Relaxed point defects in Ag2MgSiTe4 (I-42m)

Each is one defect in a periodic cell, named by the atoms that it adds and removes. Nearby atoms may have rearranged, and its site needn't be the most stable one. Unless it was free, the lattice is the bulk crystal's, which may come from another functional.

P in place of one Te atom (Ag32Mg16PSi16Te63, atomic moments summing to 0.6 μB), relaxed in r2SCAN+rVV10:
128
Lattice="12.5344 12.5344 0 -12.5344 12.5344 0 0 12.5344 12.5444" pbc="T T T"
Si -3.1 3.125 0.023
Mg -0.002 6.245 0.025
Si -9.393 9.416 0.017
Si -3.135 9.392 0.001
Si 3.125 9.384 0
Mg -6.284 12.521 0.026
Mg 6.267 12.515 0.013
Si -9.423 15.632 0.024
Mg -6.279 18.765 0.011
Mg -0.002 18.781 0.011
Si -3.143 21.917 0.008
Mg -0.011 25.031 0.039
Te 4.562 7.931 1.509
Te -1.69 7.957 1.523
Te -4.569 10.831 1.522
Te 1.711 10.844 1.511
Te 7.966 10.827 1.523
Te -1.679 14.227 1.503
Te 4.587 14.234 1.508
Te -4.586 17.073 1.519
Te 1.713 17.105 1.513
Te 7.991 17.108 1.517
Te -1.692 20.487 1.516
Te 4.6 20.504 1.508
Te 1.646 4.496 1.551
Te -8.038 14.158 1.557
Te 10.901 14.253 1.559
Te 1.748 23.411 1.56
Ag 0.013 9.423 3.137
Ag 6.258 9.384 3.128
Ag -3.134 12.564 3.135
Ag 3.153 12.556 3.146
Ag -6.333 15.659 3.113
Ag -0.004 15.7 3.137
Ag 6.277 15.696 3.135
Ag -9.41 18.756 3.119
Ag -3.154 18.803 3.126
Ag 3.146 18.835 3.132
Ag -0.005 21.976 3.117
Ag -3.101 25.076 3.127
Ag 9.458 18.765 3.188
Ag 6.22 21.996 3.187
Ag 2.804 25.352 3.373
Ag 0.305 27.887 3.352
Te 1.444 7.694 4.749
Te 7.7 13.964 4.746
Te 11.209 17.25 4.701
Te 7.704 20.234 4.737
Te 4.727 23.732 4.711
Te -1.45 11.094 4.76
Te 4.821 11.077 4.766
Te -4.844 13.984 4.754
Te 1.428 13.972 4.763
Te -7.77 17.296 4.797
Te -1.459 17.357 4.771
Te 4.813 17.358 4.768
Te -4.851 20.214 4.769
Te 1.425 20.239 4.751
Te -1.405 23.662 4.766
P 1.419 26.482 4.995
Mg -3.109 21.938 6.232
Si 0.104 25.173 6.179
Mg 2.977 28.051 6.234
Mg -3.113 28.176 6.247
Mg -3.135 9.395 6.255
Si -0.003 12.525 6.275
Si -6.295 12.558 6.26
Mg -3.135 15.647 6.279
Mg 3.13 15.648 6.276
Si -12.515 18.771 6.255
Si -6.299 18.758 6.265
Si 0.002 18.794 6.267
Si 6.266 18.794 6.268
Mg -9.403 21.914 6.276
Mg 3.12 21.938 6.252
Si -6.263 25.059 6.264
Te 11.096 20.217 7.747
Te 7.681 23.622 7.749
Te 1.46 23.659 7.741
Te -1.406 26.513 7.748
Te 1.442 11.085 7.785
Te -1.436 13.96 7.795
Te 4.845 13.971 7.781
Te -4.819 17.354 7.78
Te 1.448 17.358 7.783
Te 7.734 17.362 7.762
Te -7.695 20.233 7.783
Te -1.421 20.254 7.772
Te 4.837 20.252 7.77
Te -4.8 23.625 7.761
Te 4.837 26.535 7.785
Te 1.466 29.903 7.783
Ag 3.135 12.555 9.412
Ag -6.239 15.672 9.433
Ag 0.004 15.681 9.426
Ag 6.28 15.698 9.411
Ag -9.409 18.839 9.425
Ag -3.129 18.832 9.387
Ag 3.148 18.819 9.414
Ag 9.408 18.826 9.419
Ag 12.521 21.926 9.408
Ag -6.247 21.956 9.39
Ag 0.031 21.982 9.379
Ag 6.272 21.952 9.426
Ag -3.109 25.105 9.377
Ag 3.145 25.076 9.388
Ag 9.374 25.059 9.409
Ag -0.008 28.225 9.391
Te -1.701 17.116 11.036
Te -4.58 20.489 11.037
Te 1.673 20.484 11.037
Te 7.938 20.477 11.047
Te -7.958 23.372 11.029
Te -1.703 23.368 11.024
Te 4.562 23.371 11.041
Te 10.824 23.358 11.036
Te -4.591 26.739 11.038
Te 1.685 26.757 11.024
Te -1.705 29.635 11.04
Te 4.569 29.637 11.031
Te 1.666 14.202 11.051
Te 4.547 17.079 11.053
Te 7.977 26.746 11.067
Te 1.678 33.04 11.066
Mg 0 25.05 12.53
Si -3.142 28.182 12.541
Si 3.132 28.191 12.538
Mg 6.273 31.318 12.542

Bi in place of one Si atom (Ag12BiMg6Si5Te24, charge -1), loosely relaxed in r2SCAN+rVV10:
48
Lattice="3.1336 -9.4008 -6.2722 3.1336 9.4008 -6.2722 9.4008 -3.1336 6.2722" pbc="T T T"
Mg 6.246 -0.004 -12.452
Ag 6.234 -3.162 -9.548
Te 4.537 -1.646 -8.062
Te 8.041 1.755 -8.058
Te 7.647 -4.734 -7.799
Te 11.078 -1.466 -7.804
Te 4.841 4.826 -7.777
Si 6.249 -6.209 -6.298
Mg 9.399 -3.155 -6.292
Bi 6.306 0.02 -6.314
Si 12.497 -0.023 -6.283
Mg 3.156 3.184 -6.226
Te 7.783 -7.647 -4.893
Te 11.026 -4.891 -4.875
Te 4.844 -4.699 -4.841
Te 4.87 7.705 -4.751
Te 13.953 -1.4 -4.739
Te 11.1 1.418 -4.749
Te 7.721 4.831 -4.745
Te 7.977 -1.678 -4.516
Te 4.585 1.644 -4.499
Ag 6.411 -9.379 -3.266
Ag 3.154 -6.147 -3.25
Ag 12.401 -3.128 -3.326
Ag 9.401 -6.267 -3.134
Ag 12.53 3.118 -3.129
Ag 6.257 3.224 -3.054
Ag 6.287 -3.219 -3.021
Ag 3.026 -0.006 -2.98
Ag 9.556 -0.049 -3.015
Te 7.997 1.698 -1.606
Te 10.787 -8.005 -1.527
Te 4.583 -1.704 -1.508
Te 10.873 4.588 -1.492
Te 8.047 -4.594 -1.433
Te 10.974 -1.734 -1.421
Te 1.592 1.73 -1.428
Mg 12.449 -6.28 -0.075
Mg 6.318 0.018 -0.088
Mg 6.34 -6.217 0.036
Si 3.155 -3.146 0.007
Si 9.47 -3.126 0.037
Si 9.395 3.121 -0.05
Te 10.782 1.656 1.439
Te 7.96 -1.693 1.478
Te 10.863 -4.591 1.554
Ag 6.302 -3.13 3.139
Ag 9.372 -0.002 3.116

Bi in place of one Si atom (Ag32BiMg16Si15Te64, charge +1), relaxed in r2SCAN+rVV10:
128
Lattice="12.5344 12.5344 0 -12.5344 12.5344 0 0 12.5344 12.5444" pbc="T T T"
Mg -6.256 6.269 0.006
Si -3.132 9.402 0.015
Si 3.138 9.397 0.027
Mg -6.269 12.474 0.004
Mg 0.014 12.525 0.02
Mg 6.269 12.547 0.001
Si -3.132 15.666 0.034
Si 3.165 15.69 0.035
Mg -6.265 18.794 0.004
Mg 0.048 18.792 0.009
Te 1.746 4.636 1.47
Te -1.676 7.974 1.516
Te 4.6 7.962 1.517
Te 7.94 10.813 1.475
Te -4.55 10.851 1.529
Te 1.719 10.854 1.53
Te -1.665 14.24 1.519
Te 4.613 14.247 1.529
Te 10.855 14.249 1.476
Te -7.899 14.267 1.465
Te -4.565 17.121 1.524
Te 1.724 17.127 1.54
Te 7.979 17.123 1.51
Te -1.712 20.455 1.468
Te 4.595 20.51 1.502
Te 1.717 23.383 1.48
Ag -0.033 3.266 3.035
Ag -9.3 12.527 3.047
Ag 9.337 12.588 3.037
Ag 0.039 21.87 3.03
Ag -3.127 6.297 3.138
Ag -6.269 9.434 3.14
Ag 0.002 9.437 3.141
Ag -3.113 12.566 3.146
Ag 3.155 12.575 3.143
Ag -6.253 15.697 3.149
Ag 3.148 6.313 3.158
Ag 6.254 9.433 3.153
Ag 0.011 15.704 3.151
Ag 6.3 15.707 3.162
Ag -3.124 18.81 3.154
Ag 3.156 18.856 3.154
Te -1.623 23.439 4.528
Te 1.61 26.698 4.498
Te -4.859 20.221 4.737
Te 1.433 7.721 4.764
Te -1.446 11.101 4.775
Te 4.834 11.117 4.774
Te -4.833 13.978 4.763
Te 1.439 13.982 4.764
Te 7.739 13.991 4.773
Te -7.699 17.38 4.753
Te -1.439 17.376 4.776
Te 4.825 17.373 4.769
Te 11.084 17.371 4.777
Te 1.444 20.269 4.774
Te 7.703 20.253 4.762
Te 4.814 23.628 4.78
Si -6.272 12.545 6.276
Si 0.005 12.54 6.274
Mg -9.357 15.704 6.256
Mg -3.131 15.663 6.275
Mg 3.139 15.665 6.272
Mg 9.363 15.726 6.299
Si -12.522 18.805 6.275
Si -6.27 18.803 6.278
Si 0.006 18.818 6.277
Si 6.272 18.811 6.27
Mg -9.388 21.934 6.272
Mg -3.192 21.864 6.258
Mg 3.187 21.886 6.296
Mg 9.404 21.93 6.276
Si -6.241 25.08 6.274
Bi -0.019 25.099 6.278
Te 1.46 11.104 7.773
Te -1.425 13.984 7.783
Te 4.852 13.981 7.781
Te -4.807 17.379 7.776
Te 1.451 17.375 7.777
Te 7.701 17.393 7.8
Te 4.859 20.235 7.805
Te -7.689 20.256 7.786
Te -1.427 20.271 7.782
Te 11.125 20.255 7.785
Te -4.79 23.635 7.774
Te 7.722 23.652 7.775
Te 4.839 26.541 7.783
Te 1.478 29.908 7.774
Te 1.642 23.497 8.019
Te -1.593 26.744 8.071
Ag 0.022 9.437 9.407
Ag -3.132 12.571 9.407
Ag 3.139 12.564 9.399
Ag -6.253 15.718 9.41
Ag 0.006 15.699 9.401
Ag 6.263 15.699 9.405
Ag -9.377 18.831 9.417
Ag 3.137 18.821 9.401
Ag -3.135 18.855 9.403
Ag 9.402 18.856 9.387
Ag -6.239 21.966 9.401
Ag 6.3 21.962 9.386
Ag -0.005 21.9 9.489
Ag -3.207 25.086 9.498
Ag 3.247 25.15 9.525
Ag 0.072 28.358 9.542
Te 1.684 14.231 11.028
Te -1.709 17.117 11.012
Te 4.571 17.123 11.029
Te -4.579 20.51 11.048
Te 7.943 20.493 11.034
Te -7.966 23.376 11.014
Te 10.834 23.379 11.019
Te 7.947 26.769 11.032
Te 4.58 29.658 11.048
Te 1.689 33.033 11.032
Te 1.711 20.461 11.078
Te 4.608 23.339 11.068
Te -1.698 23.388 11.057
Te -4.635 26.796 11.092
Te 1.704 26.785 11.086
Te -1.746 29.706 11.08
Mg -0.003 12.525 12.527
Si -3.143 15.683 12.525
Si 3.134 15.67 12.518
Mg -0.04 18.793 12.538
Si -9.386 21.928 12.526
Si 9.403 21.933 12.519

Bi in place of one Si atom (Ag32BiMg16Si15Te64, atomic moments summing to 0.6 μB), relaxed in r2SCAN+rVV10:
128
Lattice="12.5344 12.5344 0 -12.5344 12.5344 0 0 12.5344 12.5444" pbc="T T T"
Mg -6.258 6.274 0.004
Si -3.127 9.411 0.012
Si 3.15 9.397 0.036
Mg 0.014 12.534 0.009
Mg 6.274 12.56 0.003
Si -3.135 15.681 0.036
Si 3.158 15.687 0.027
Mg -6.263 18.796 -0.001
Mg 0.038 18.797 0.001
Te -7.907 14.263 1.447
Te 1.736 4.634 1.452
Te -1.68 7.97 1.514
Te 4.601 7.954 1.533
Te -4.561 10.849 1.524
Te 7.931 10.818 1.459
Te 1.712 10.854 1.526
Te -1.673 14.235 1.517
Te 4.604 14.245 1.529
Te 10.852 14.25 1.488
Te -4.574 17.124 1.537
Te 1.715 17.125 1.532
Te 7.975 17.123 1.508
Te -1.71 20.454 1.451
Te 4.587 20.508 1.504
Te 1.707 23.386 1.499
Ag -0.029 3.268 3.037
Ag 9.326 12.584 3.028
Ag 0.016 21.884 3.036
Ag -3.128 6.293 3.141
Ag -6.268 9.429 3.144
Ag 0.009 9.426 3.144
Ag -9.306 12.531 3.051
Ag -3.123 12.56 3.145
Ag 3.152 12.562 3.148
Ag 0.006 15.701 3.149
Ag 6.268 9.435 3.153
Ag -6.266 15.684 3.153
Ag 6.299 15.697 3.158
Ag -9.392 18.822 3.158
Ag -3.12 18.819 3.152
Ag 3.148 18.84 3.154
Te -1.676 23.413 4.526
Te 1.655 26.751 4.508
Te 1.443 7.715 4.767
Te -1.439 11.101 4.774
Te 4.84 11.113 4.779
Te -4.832 13.978 4.764
Te 1.442 13.986 4.764
Te 7.737 13.992 4.77
Te -7.695 17.376 4.772
Te -1.44 17.378 4.781
Te 4.828 17.368 4.77
Te 11.088 17.371 4.778
Te -4.847 20.231 4.752
Te 1.439 20.271 4.76
Te 7.706 20.252 4.761
Te 4.815 23.631 4.776
Mg -3.129 9.395 6.272
Si -6.273 12.542 6.273
Si 0.008 12.544 6.273
Mg -9.35 15.709 6.271
Mg -3.133 15.667 6.272
Mg 3.138 15.674 6.273
Mg 9.373 15.715 6.295
Si -12.521 18.805 6.277
Si -6.262 18.807 6.272
Si 0.003 18.833 6.272
Si 6.274 18.809 6.269
Mg -9.386 21.937 6.272
Mg -3.19 21.877 6.267
Mg 3.181 21.883 6.283
Si -6.24 25.087 6.273
Bi 0.008 25.075 6.262
Te 1.459 11.104 7.774
Te -1.429 13.986 7.78
Te 4.847 13.987 7.777
Te -4.806 17.378 7.776
Te 1.448 17.383 7.769
Te 7.707 17.385 7.78
Te 4.853 20.233 7.783
Te 11.113 20.25 7.783
Te -7.689 20.255 7.781
Te -1.424 20.281 7.783
Te -4.797 23.64 7.776
Te 7.717 23.639 7.772
Te 4.839 26.529 7.785
Te 1.468 29.903 7.781
Te 1.692 23.445 8.02
Te -1.619 26.743 8.035
Ag 0.015 9.426 9.405
Ag -3.131 12.56 9.4
Ag 3.148 12.562 9.401
Ag -6.255 15.705 9.406
Ag 0.009 15.698 9.399
Ag 6.279 15.691 9.394
Ag -9.38 18.825 9.411
Ag 3.138 18.826 9.392
Ag 9.413 18.821 9.392
Ag -3.124 18.853 9.395
Ag 6.284 21.949 9.386
Ag -6.241 21.962 9.399
Ag 0.007 21.899 9.495
Ag -3.205 25.079 9.499
Ag 3.26 25.122 9.528
Ag 0.06 28.323 9.523
Te 1.689 14.234 11.026
Te -1.7 17.125 11.013
Te 4.582 17.127 11.006
Te -4.571 20.509 11.048
Te 7.952 20.484 11.017
Te -7.958 23.377 11.019
Te -1.692 23.384 11.046
Te 10.84 23.384 11.022
Te 7.961 26.775 11.033
Te 4.583 29.656 11.044
Te 1.699 33.037 11.034
Te 1.722 20.464 11.09
Te 4.629 23.341 11.09
Te -4.618 26.797 11.094
Te 1.718 26.776 11.068
Te -1.721 29.69 11.087
Mg 0.001 12.535 12.533
Si -3.132 15.689 12.528
Si 3.145 15.684 12.507
Mg -0.024 18.804 12.536
Si -9.391 21.943 12.535
Si 9.398 21.931 12.51
Mg -6.262 25.035 12.543

Co in place of one Si atom (Ag12CoMg6Si5Te24, charge -1, atomic moments summing to 3.3 μB), relaxed in r2SCAN+rVV10:
48
Lattice="3.1336 -9.4008 -6.2722 3.1336 9.4008 -6.2722 9.4008 -3.1336 6.2722" pbc="T T T"
Mg 6.262 -0.004 -12.456
Ag 6.182 -3.091 -9.418
Te 7.664 -4.779 -7.8
Te 11.073 -1.427 -7.794
Te 7.728 1.447 -7.754
Te 4.826 4.785 -7.767
Te 4.786 -1.447 -7.742
Si 6.256 -6.243 -6.289
Co 6.264 0.001 -6.283
Si 12.527 -0.008 -6.262
Mg 9.388 3.101 -6.306
Si 6.268 6.246 -6.266
Mg 9.364 -3.109 -6.244
Mg 3.154 3.097 -6.185
Te 7.743 -7.686 -4.83
Te 4.867 -4.775 -4.774
Te 11.083 -4.837 -4.816
Te 7.735 -1.452 -4.803
Te 4.812 1.44 -4.774
Te 7.707 4.806 -4.757
Te 13.971 -1.405 -4.713
Te 11.083 1.415 -4.749
Te 4.861 7.694 -4.727
Ag 6.287 -9.306 -3.153
Ag 12.537 -3.197 -3.159
Ag 9.418 -6.263 -3.147
Ag 3.23 -6.242 -3.135
Ag 6.349 -3.096 -3.127
Ag 9.421 -0.111 -3.124
Ag 3.127 0.07 -3.119
Ag 6.183 3.141 -3.143
Ag 12.537 3.105 -3.121
Ag 9.397 6.264 -3.127
Te 7.972 1.695 -1.59
Te 10.833 -7.969 -1.499
Te 7.972 -4.596 -1.489
Te 4.545 -1.717 -1.539
Te 10.888 -1.736 -1.468
Te 1.642 1.693 -1.472
Te 10.86 4.583 -1.494
Mg 6.27 -0.009 -0.085
Mg 12.534 -6.244 -0.036
Si 9.412 -3.159 0.017
Si 9.385 3.117 -0.034
Te 10.843 -4.573 1.547
Te 7.943 -1.697 1.483
Te 10.813 1.693 1.485
Ag 9.38 -0.005 3.121

Co in place of one Si atom (Ag12CoMg6Si5Te24, charge +1, atomic moments summing to 1.9 μB), loosely relaxed in r2SCAN+rVV10:
48
Lattice="3.1336 -9.4008 -6.2722 3.1336 9.4008 -6.2722 9.4008 -3.1336 6.2722" pbc="T T T"
Mg 6.272 -0.001 -12.496
Ag 6.165 -3.102 -9.439
Te 7.658 -4.755 -7.805
Te 11.064 -1.399 -7.795
Te 7.674 1.408 -7.772
Te 4.82 4.763 -7.79
Te 4.845 -1.392 -7.738
Si 6.266 -6.245 -6.28
Mg 3.157 -3.102 -6.278
Mg 9.385 -3.098 -6.251
Co 6.271 0.013 -6.286
Mg 9.375 3.102 -6.304
Si 6.251 6.224 -6.269
Mg 3.141 3.096 -6.218
Te 7.74 -7.674 -4.802
Te 11.086 -4.839 -4.797
Te 4.906 -4.749 -4.754
Te 7.702 -1.394 -4.807
Te 4.841 1.393 -4.786
Te 11.052 1.412 -4.752
Te 7.681 4.774 -4.755
Te 13.984 -1.399 -4.737
Te 4.846 7.684 -4.74
Ag 6.271 -9.325 -3.173
Ag 3.233 -6.227 -3.165
Ag 12.56 -3.196 -3.186
Ag 9.428 -6.269 -3.133
Ag 6.378 -3.066 -3.097
Ag 9.43 -0.109 -3.094
Ag 3.148 0.069 -3.1
Ag 6.17 3.129 -3.121
Ag 12.525 3.102 -3.143
Ag 9.359 6.257 -3.13
Te 7.962 1.689 -1.563
Te 10.859 -7.945 -1.492
Te 7.972 -4.608 -1.494
Te 10.892 -1.778 -1.479
Te 4.543 -1.731 -1.524
Te 1.663 1.718 -1.493
Te 10.85 4.584 -1.516
Si 9.405 -9.386 0.008
Si 9.397 -3.174 0.035
Mg 6.258 -0.022 -0.043
Si 9.393 3.126 -0.038
Te 7.936 -1.714 1.5
Te 10.802 1.68 1.492
Te 10.87 -4.569 1.558
Ag 9.358 -0.012 3.124

Co in place of one Si atom (Ag12CoMg6Si5Te24, charge +3), relaxed in r2SCAN+rVV10:
48
Lattice="3.1336 -9.4008 -6.2722 3.1336 9.4008 -6.2722 9.4008 -3.1336 6.2722" pbc="T T T"
Ag 6.13 -3.067 -9.409
Te 7.657 -4.739 -7.82
Te 11.072 -1.409 -7.802
Te 4.805 4.764 -7.787
Te 7.663 1.383 -7.684
Te 4.84 -1.395 -7.617
Si 6.262 -6.228 -6.289
Mg 9.422 -3.136 -6.264
Co 6.266 0.016 -6.29
Si 6.244 6.238 -6.266
Mg 3.102 -3.14 -6.196
Te 7.678 -1.372 -4.894
Te 4.881 1.398 -4.866
Te 7.696 -7.664 -4.775
Te 11.094 -4.854 -4.777
Te 11.072 1.385 -4.767
Te 7.68 4.773 -4.776
Te 4.897 -4.771 -4.715
Te 14.037 -1.436 -4.743
Te 4.842 7.691 -4.731
Ag 12.6 -3.223 -3.171
Ag 3.183 0.071 -3.16
Ag 6.263 -9.323 -3.128
Ag 9.425 -6.307 -3.131
Ag 3.217 -6.235 -3.112
Ag 6.35 -3.036 -3.126
Ag 9.416 -0.12 -3.129
Ag 6.176 3.137 -3.133
Ag 12.51 3.095 -3.146
Ag 9.358 6.245 -3.141
Te 7.996 -4.566 -1.554
Te 1.708 1.731 -1.55
Te 7.938 1.668 -1.563
Te 10.88 -7.951 -1.486
Te 10.909 -1.76 -1.502
Te 4.534 -1.711 -1.524
Te 10.842 4.576 -1.528
Si 9.439 -9.414 0.015
Mg 6.319 -6.241 -0.022
Si 9.405 -3.153 0.011
Mg 0.056 -0.007 -0.006
Mg 6.233 -0.018 -0.01
Si 9.379 3.115 -0.043
Mg 12.491 0.007 0.061
Te 7.93 -1.725 1.495
Te 10.771 1.698 1.527
Te 10.845 -4.543 1.576
Ag 9.335 -0.04 3.123

Co in place of one Si atom (Ag12CoMg6Si5Te24, charge -3, atomic moments summing to 2.1 μB), relaxed in r2SCAN+rVV10:
48
Lattice="3.1336 -9.4008 -6.2722 3.1336 9.4008 -6.2722 9.4008 -3.1336 6.2722" pbc="T T T"
Mg 6.254 0.008 -12.376
Ag 6.147 -3.075 -9.375
Te 7.676 -4.783 -7.797
Te 11.063 -1.441 -7.831
Te 7.76 1.467 -7.824
Te 4.815 4.753 -7.777
Te 4.804 -1.419 -7.725
Si 6.259 -6.232 -6.289
Si 12.507 -0.012 -6.274
Co 6.302 0.078 -6.272
Mg 9.374 3.061 -6.333
Si 6.281 6.22 -6.252
Mg 9.341 -3.069 -6.238
Mg 3.186 3.071 -6.17
Te 7.763 -7.698 -4.857
Te 4.849 -4.766 -4.793
Te 11.079 -4.811 -4.824
Te 7.732 -1.443 -4.791
Te 11.076 1.447 -4.763
Te 7.757 4.735 -4.761
Te 13.935 -1.423 -4.708
Te 4.786 1.421 -4.726
Te 4.801 7.681 -4.723
Ag 6.27 -9.327 -3.222
Ag 3.224 -6.26 -3.174
Ag 9.414 -6.248 -3.162
Ag 9.421 -0.1 -3.155
Ag 12.537 -3.214 -3.108
Ag 6.373 -3.106 -3.14
Ag 3.109 0.051 -3.079
Ag 6.177 3.123 -3.143
Ag 12.519 3.101 -3.083
Ag 9.395 6.241 -3.138
Te 4.585 -1.716 -1.554
Te 7.998 1.71 -1.584
Te 10.836 -7.949 -1.506
Te 7.968 -4.607 -1.472
Te 10.868 -1.708 -1.463
Te 10.873 4.607 -1.452
Te 1.621 1.686 -1.441
Mg 12.56 -6.205 -0.08
Mg 6.288 -0.007 -0.128
Si 9.422 -3.157 0.017
Si 9.393 3.125 -0.016
Te 7.938 -1.695 1.483
Te 10.828 1.687 1.485
Te 10.835 -4.594 1.552
Ag 9.381 0 3.125

Co in place of one Si atom (Ag12CoMg6Si5Te24, charge -2, atomic moments summing to 2.6 μB), relaxed in r2SCAN+rVV10:
48
Lattice="3.1336 -9.4008 -6.2722 3.1336 9.4008 -6.2722 9.4008 -3.1336 6.2722" pbc="T T T"
Mg 6.257 -0.003 -12.417
Ag 6.188 -3.101 -9.415
Te 7.675 -4.794 -7.791
Te 4.786 -1.455 -7.78
Te 11.091 -1.443 -7.793
Te 7.735 1.46 -7.782
Te 4.817 4.806 -7.767
Si 6.256 -6.241 -6.284
Co 6.264 -0.001 -6.269
Si 12.526 -0.013 -6.262
Mg 9.363 3.079 -6.318
Si 6.271 6.248 -6.266
Mg 9.348 -3.095 -6.234
Mg 3.168 3.082 -6.186
Te 7.746 -7.701 -4.838
Te 4.842 -4.784 -4.786
Te 11.074 -4.833 -4.818
Te 7.742 -1.463 -4.774
Te 11.09 1.426 -4.755
Te 7.717 4.817 -4.756
Te 13.957 -1.401 -4.697
Te 4.8 1.449 -4.749
Te 4.87 7.688 -4.713
Ag 6.292 -9.309 -3.138
Ag 9.409 -6.263 -3.148
Ag 3.225 -6.244 -3.125
Ag 12.53 -3.201 -3.149
Ag 6.349 -3.121 -3.137
Ag 9.422 -0.101 -3.139
Ag 3.119 0.077 -3.118
Ag 6.186 3.14 -3.148
Ag 12.53 3.119 -3.126
Te 4.547 -1.719 -1.552
Te 7.985 1.706 -1.595
Te 10.832 -7.968 -1.499
Te 7.963 -4.606 -1.473
Te 10.872 -1.722 -1.473
Te 1.63 1.684 -1.453
Te 10.867 4.59 -1.473
Mg 12.556 -6.222 -0.069
Mg 6.274 -0.001 -0.112
Si 9.415 -3.153 0.009
Si 9.385 3.117 -0.024
Te 10.842 -4.577 1.535
Te 7.943 -1.687 1.473
Te 10.823 1.684 1.478
Ag 6.284 -3.135 3.14
Ag 9.386 -0.004 3.124

Co in place of one Si atom (Ag12CoMg6Si5Te24, atomic moments summing to 2.6 μB), relaxed in r2SCAN+rVV10:
48
Lattice="3.1336 -9.4008 -6.2722 3.1336 9.4008 -6.2722 9.4008 -3.1336 6.2722" pbc="T T T"
Mg 6.271 0.002 -12.48
Ag 6.173 -3.097 -9.426
Te 7.666 -4.764 -7.811
Te 11.063 -1.415 -7.79
Te 4.825 4.766 -7.767
Te 4.783 -1.448 -7.736
Te 7.728 1.45 -7.747
Si 6.262 -6.246 -6.286
Co 6.266 -0.001 -6.322
Si 12.528 -0.002 -6.255
Si 6.257 6.232 -6.255
Mg 9.36 -3.085 -6.246
Mg 3.168 3.078 -6.192
Te 7.752 -7.676 -4.827
Te 4.886 -4.766 -4.773
Te 11.079 -4.834 -4.818
Te 7.695 -1.409 -4.794
Te 4.853 1.387 -4.765
Te 13.981 -1.41 -4.721
Te 11.076 1.41 -4.741
Te 7.698 4.797 -4.746
Te 4.85 7.695 -4.729
Ag 6.289 -9.308 -3.164
Ag 12.538 -3.199 -3.17
Ag 9.427 -6.261 -3.14
Ag 3.232 -6.236 -3.147
Ag 6.349 -3.08 -3.112
Ag 9.415 -0.112 -3.108
Ag 3.136 0.061 -3.109
Ag 6.176 3.129 -3.136
Ag 12.536 3.099 -3.123
Ag 9.382 6.268 -3.127
Te 7.97 1.697 -1.578
Te 10.832 -7.972 -1.503
Te 7.975 -4.589 -1.501
Te 4.533 -1.731 -1.525
Te 10.894 -1.744 -1.476
Te 1.659 1.707 -1.495
Te 10.863 4.59 -1.507
Mg 6.264 -0.018 -0.073
Mg 6.271 -6.285 -0.021
Mg 12.517 -6.259 -0.018
Si 9.407 -3.161 0.024
Si 9.393 3.129 -0.041
Te 10.846 -4.569 1.55
Te 7.942 -1.7 1.486
Te 10.81 1.687 1.481
Ag 9.374 -0.004 3.117

Co in place of one Si atom (Ag12CoMg6Si5Te24, charge +2, atomic moments summing to 1.2 μB), loosely relaxed in r2SCAN+rVV10:
48
Lattice="3.1336 -9.4008 -6.2722 3.1336 9.4008 -6.2722 9.4008 -3.1336 6.2722" pbc="T T T"
Mg 6.289 -0.009 -12.501
Ag 6.141 -3.064 -9.399
Te 7.651 -4.763 -7.837
Te 11.058 -1.41 -7.789
Te 4.836 4.782 -7.794
Te 4.769 -1.43 -7.692
Te 7.747 1.44 -7.713
Si 6.268 -6.244 -6.296
Mg 9.417 -3.16 -6.287
Co 6.268 0.002 -6.293
Si 12.539 -0.01 -6.255
Si 6.25 6.246 -6.271
Te 7.729 -1.477 -4.853
Te 7.715 -7.672 -4.796
Te 4.897 -4.76 -4.751
Te 11.097 -4.845 -4.793
Te 4.814 1.46 -4.835
Te 7.682 4.786 -4.759
Te 14.015 -1.399 -4.721
Te 11.067 1.39 -4.726
Te 4.846 7.678 -4.719
Ag 6.27 -9.328 -3.153
Ag 9.427 -6.283 -3.152
Ag 12.569 -3.182 -3.18
Ag 3.255 -6.248 -3.109
Ag 6.362 -3.065 -3.115
Ag 9.398 -0.15 -3.13
Ag 3.18 0.1 -3.144
Ag 6.185 3.128 -3.136
Ag 12.521 3.107 -3.135
Ag 9.365 6.251 -3.123
Te 7.962 1.672 -1.578
Te 10.838 -7.965 -1.494
Te 7.996 -4.586 -1.527
Te 4.537 -1.718 -1.543
Te 10.911 -1.746 -1.48
Te 1.673 1.709 -1.5
Te 10.849 4.581 -1.505
Mg 6.313 -6.256 -0.008
Mg 12.492 -6.274 0.028
Si 9.408 -3.156 0.018
Mg 6.242 -0.009 -0.048
Mg 12.508 0.036 0.049
Si 9.387 3.114 -0.042
Te 7.925 -1.715 1.482
Te 10.783 1.698 1.528
Te 10.851 -4.545 1.58
Ag 9.346 -0.037 3.128
